Relaxed structures: Fm-3m BaSe(100) on R-3m Ba3P2O8(0001)

6 cells of BaSe(100) on 5 of Ba3P2O8(0001), with [01-1] along [10-10]; the film is strained by +3.3% and −0.6% in the plane and −0.2% along its normal. The learned potential PET-MAD placed the film on the substrate, for up to three pairs of terminations. DFT then relaxed up to 6 Å on each side of the interface, with the rest of the substrate held and the rest of the film rigid, and the same atoms of each slab alone.

The interface (81 Ba, 120 O, 30 P and 36 Se atoms), relaxed in r2SCAN+rVV10:
267
Lattice="0 9.6562 0 -13.9376 -4.8281 0 0 0 51.84" pbc="T T F"
Ba -11.149 -0.001 6.799
Ba -5.574 -0.001 6.799
Ba -8.362 4.827 6.799
Ba -2.787 4.827 6.799
Ba 0.001 9.655 6.799
O -12.403 -2.487 7.233
O -9.894 -2.497 7.234
O -8.37 0.162 7.226
O -2.795 0.162 7.226
O -12.681 2.331 7.234
O -9.615 2.341 7.233
O -7.106 2.331 7.234
O -4.04 2.342 7.233
O -1.531 2.331 7.234
O -11.158 4.99 7.226
O -5.583 4.99 7.226
O -0.008 4.99 7.226
O -6.828 7.17 7.233
O -4.319 7.159 7.234
O -1.253 7.17 7.233
P -11.152 -3.219 7.769
P -8.364 1.609 7.769
P -2.789 1.609 7.769
P -5.577 6.437 7.769
P -0.002 6.437 7.769
O -11.153 -3.227 9.312
Ba -8.362 -1.606 9.27
O -11.149 -0.002 9.324
O -5.574 -0.002 9.324
O -8.365 1.602 9.312
O -2.79 1.602 9.312
Ba -11.149 3.222 9.27
Ba -5.574 3.222 9.27
Ba 0.001 3.222 9.27
O -8.362 4.827 9.324
O -2.787 4.827 9.324
O -5.578 6.43 9.312
O -0.003 6.43 9.312
Ba -2.787 8.05 9.27
O 0.001 9.655 9.324
P -11.15 0 10.864
P -5.575 0 10.864
P 0 0 10.864
P -8.362 4.828 10.864
P -2.787 4.828 10.864
O -12.41 -0.727 11.386
O -9.89 -0.727 11.386
O -6.835 -0.727 11.386
O -4.315 -0.727 11.386
O -11.15 1.455 11.386
O -5.575 1.455 11.386
O 0 1.455 11.386
O -12.678 4.101 11.386
O -9.622 4.101 11.386
O -7.103 4.101 11.386
O -4.047 4.101 11.386
O -1.528 4.101 11.386
O -8.363 6.283 11.386
O -2.788 6.283 11.386
O -1.26 8.929 11.386
Ba -11.15 -3.219 11.926
Ba -8.363 1.609 11.926
Ba -2.788 1.609 11.926
Ba -5.575 6.438 11.926
Ba 0 6.438 11.926
Ba -8.363 -1.609 13.652
Ba -11.15 3.219 13.652
Ba -5.575 3.219 13.652
Ba 0 3.219 13.652
Ba -2.788 8.047 13.652
O -12.678 -4.101 14.192
O -11.15 -1.455 14.192
O -5.575 -1.455 14.192
O -12.41 0.727 14.192
O -9.89 0.727 14.192
O -6.835 0.727 14.192
O -4.315 0.727 14.192
O -1.26 0.727 14.192
O -8.363 3.373 14.192
O -2.788 3.373 14.192
O -9.622 5.556 14.192
O -7.103 5.556 14.192
O -4.047 5.556 14.192
O -1.528 5.556 14.192
O 0 8.201 14.192
P -11.15 0 14.722
P -5.575 0 14.722
P 0 0 14.722
P -8.363 4.828 14.722
P -2.788 4.828 14.722
Ba -11.15 -3.219 16.272
O -8.363 -1.609 16.289
O -11.15 0 16.256
O -5.575 0 16.256
O 0 0 16.256
Ba -8.363 1.609 16.272
Ba -2.788 1.609 16.272
O -11.15 3.219 16.289
O -5.575 3.219 16.289
O 0 3.219 16.289
O -8.363 4.828 16.256
O -2.788 4.828 16.256
Ba -5.575 6.438 16.272
Ba 0 6.438 16.272
O -2.788 8.047 16.289
P -8.363 -1.609 17.823
P -11.15 3.219 17.823
P -5.575 3.219 17.823
P 0 3.219 17.823
P -2.788 8.047 17.823
O -12.678 -2.337 18.353
O -9.622 -2.337 18.353
O -7.103 -2.337 18.353
O -8.363 -0.155 18.353
O -2.788 -0.155 18.353
O -12.41 2.491 18.353
O -9.89 2.491 18.353
O -6.835 2.491 18.353
O -4.315 2.491 18.353
O -1.26 2.491 18.353
O -11.15 4.674 18.353
O -5.575 4.673 18.353
O 0 4.673 18.353
O -4.047 7.32 18.353
O -1.528 7.319 18.353
Ba -11.15 0 18.893
Ba -5.575 0 18.893
Ba 0 0 18.893
Ba -8.363 4.828 18.893
Ba -2.788 4.828 18.893
Ba -11.15 -3.219 20.619
Ba -8.363 1.609 20.619
Ba -2.788 1.609 20.619
Ba -5.575 6.438 20.619
Ba 0 6.438 20.619
O 0 1.766 21.042
O -11.151 1.77 21.089
O -5.562 1.772 21.055
O -8.377 6.599 21.055
O -2.788 6.598 21.088
O -12.674 -0.872 21.153
O -9.642 -0.863 21.155
O -7.109 -0.875 21.177
O -4.056 -0.87 21.189
O -12.417 3.953 21.201
O -9.882 3.957 21.19
O -6.829 3.954 21.177
O -4.296 3.965 21.157
O -1.264 3.957 21.152
O -1.521 8.78 21.201
P -8.383 -1.621 21.642
P -5.556 3.208 21.643
P 0 3.2 21.628
P -11.146 3.206 21.675
P -2.792 8.035 21.675
O -8.415 -1.742 23.171
O -11.134 3.089 23.207
O -5.525 3.086 23.172
O -0.001 3.08 23.157
O -2.806 7.915 23.206
O -11.251 -3.383 23.311
Ba -11.193 0.123 23.29
Ba -5.607 0.147 23.284
Ba 0.001 0.164 23.303
O -8.219 1.352 23.33
O -2.685 1.443 23.311
Ba -8.331 4.975 23.285
Ba -2.742 4.951 23.29
O -5.721 6.183 23.329
O -0.002 6.076 23.404
P -11.163 -3.187 24.837
P -8.348 1.634 24.844
P -2.774 1.64 24.837
P -5.59 6.463 24.844
P 0 6.448 24.91
O -5.592 -1.689 25.137
O -8.345 3.139 25.136
O 0 7.962 25.106
O -11.162 -1.693 25.221
O -2.774 3.135 25.217
O -9.651 0.989 25.38
O -4.056 0.976 25.39
O -9.882 5.804 25.392
O -4.286 5.816 25.376
O -12.375 -3.858 25.544
O -1.562 0.97 25.545
O -12.675 0.997 25.583
O -7.147 0.985 25.606
O -6.79 5.813 25.607
O -1.261 5.825 25.586
Ba -8.41 -1.53 25.702
Ba -5.525 3.299 25.703
Ba 0.001 3.29 25.69
Ba -2.827 8.129 25.75
Ba -11.11 3.301 25.751
Ba -11.611 -3.879 28.613
Ba -11.626 0.832 28.568
Ba -6.957 0.889 28.615
Ba -2.302 0.947 28.614
Se -13.924 3.323 28.614
Ba -6.957 5.719 28.616
Ba -2.287 5.661 28.57
Se -4.575 -1.521 28.672
Se -9.34 3.308 28.669
Se -13.926 -1.524 28.839
Se -9.256 -1.517 28.789
Se -4.659 3.311 28.787
Se -11.604 -3.925 31.901
Ba -4.618 -1.523 31.912
Se -11.607 0.888 31.882
Se -6.956 0.896 31.903
Se -2.308 0.903 31.902
Ba -13.924 3.306 31.879
Ba -9.294 3.305 31.91
Se -6.957 5.724 31.904
Se -2.306 5.716 31.883
Ba -13.925 -1.517 32.005
Ba -9.276 -1.517 31.977
Ba -4.636 3.311 31.975
Ba -11.602 -3.933 35.222
Se -13.925 -1.519 35.222
Se -9.279 -1.519 35.222
Se -4.633 -1.519 35.222
Ba -11.602 0.895 35.222
Ba -6.956 0.895 35.222
Ba -2.31 0.895 35.222
Se -13.925 3.309 35.222
Se -9.279 3.309 35.222
Se -4.633 3.309 35.222
Ba -6.956 5.723 35.222
Ba -2.31 5.723 35.222
Se -11.602 -3.933 38.518
Ba -13.925 -1.519 38.518
Ba -9.279 -1.519 38.518
Ba -4.633 -1.519 38.518
Se -11.602 0.895 38.518
Se -6.956 0.895 38.518
Se -2.31 0.895 38.518
Ba -13.925 3.309 38.518
Ba -9.279 3.309 38.518
Ba -4.633 3.309 38.518
Se -6.956 5.723 38.518
Se -2.31 5.723 38.518
Ba -11.598 -3.928 41.825
Se -13.925 -1.514 41.818
Se -9.279 -1.514 41.818
Se -4.633 -1.514 41.818
Ba -11.598 0.9 41.825
Ba -6.952 0.9 41.825
Ba -2.306 0.9 41.825
Se -13.925 3.314 41.818
Se -9.279 3.314 41.818
Se -4.633 3.314 41.818
Ba -6.952 5.728 41.825
Ba -2.306 5.728 41.825
Ba -13.923 -1.516 45.034
Ba -9.277 -1.516 45.034
Ba -4.631 -1.516 45.034
Ba -13.923 3.312 45.034
Ba -9.277 3.312 45.034
Ba -4.631 3.312 45.034
Se -11.601 -3.929 45.059
Se -11.601 0.899 45.059
Se -6.956 0.899 45.059
Se -2.31 0.899 45.059
Se -6.956 5.728 45.059
Se -2.31 5.728 45.059

The strained slab of Fm-3m BaSe(100) alone (36 Ba and 36 Se atoms), relaxed in r2SCAN+rVV10:
72
Lattice="0 9.6562 0 -13.9376 -4.8281 0 0 0 30.24" pbc="T T F"
Se -13.926 -1.512 6.927
Se -9.28 -1.513 6.929
Se -4.633 -1.512 6.93
Se -13.924 3.316 6.93
Se -9.278 3.316 6.93
Se -4.632 3.316 6.928
Ba -11.599 -3.928 6.954
Ba -11.6 0.897 6.954
Ba -6.952 0.901 6.955
Ba -2.306 0.903 6.955
Ba -6.954 5.729 6.954
Ba -2.309 5.725 6.955
Se -11.602 -3.925 10.176
Ba -13.926 -1.515 10.172
Ba -9.278 -1.514 10.17
Ba -4.631 -1.516 10.168
Se -11.603 0.901 10.175
Se -6.957 0.903 10.176
Se -2.311 0.904 10.175
Ba -13.923 3.313 10.168
Ba -9.28 3.314 10.168
Ba -4.634 3.313 10.171
Se -6.956 5.731 10.175
Se -2.311 5.729 10.176
Ba -11.602 -3.931 13.476
Se -13.925 -1.517 13.476
Se -9.279 -1.517 13.476
Se -4.633 -1.517 13.476
Ba -11.602 0.897 13.476
Ba -6.956 0.897 13.476
Ba -2.31 0.897 13.476
Se -13.925 3.311 13.476
Se -9.279 3.311 13.476
Se -4.633 3.311 13.476
Ba -6.956 5.725 13.476
Ba -2.31 5.725 13.476
Se -11.602 -3.931 16.773
Ba -13.925 -1.517 16.773
Ba -9.279 -1.517 16.773
Ba -4.633 -1.517 16.773
Se -11.602 0.897 16.773
Se -6.956 0.897 16.773
Se -2.31 0.897 16.773
Ba -13.925 3.311 16.773
Ba -9.279 3.311 16.773
Ba -4.633 3.311 16.773
Se -6.956 5.725 16.773
Se -2.31 5.725 16.773
Ba -11.598 -3.926 20.079
Se -13.925 -1.512 20.072
Se -9.279 -1.512 20.072
Se -4.633 -1.512 20.072
Ba -11.598 0.902 20.079
Ba -6.952 0.902 20.079
Ba -2.306 0.902 20.079
Se -13.925 3.316 20.072
Se -9.279 3.316 20.072
Se -4.633 3.316 20.072
Ba -6.952 5.73 20.079
Ba -2.306 5.73 20.079
Se -11.601 -3.927 23.314
Ba -13.923 -1.514 23.288
Ba -9.277 -1.514 23.288
Ba -4.631 -1.514 23.288
Se -11.601 0.901 23.314
Se -6.955 0.901 23.314
Se -2.31 0.901 23.314
Ba -13.923 3.314 23.288
Ba -9.277 3.314 23.288
Ba -4.631 3.314 23.288
Se -6.955 5.73 23.314
Se -2.31 5.73 23.314
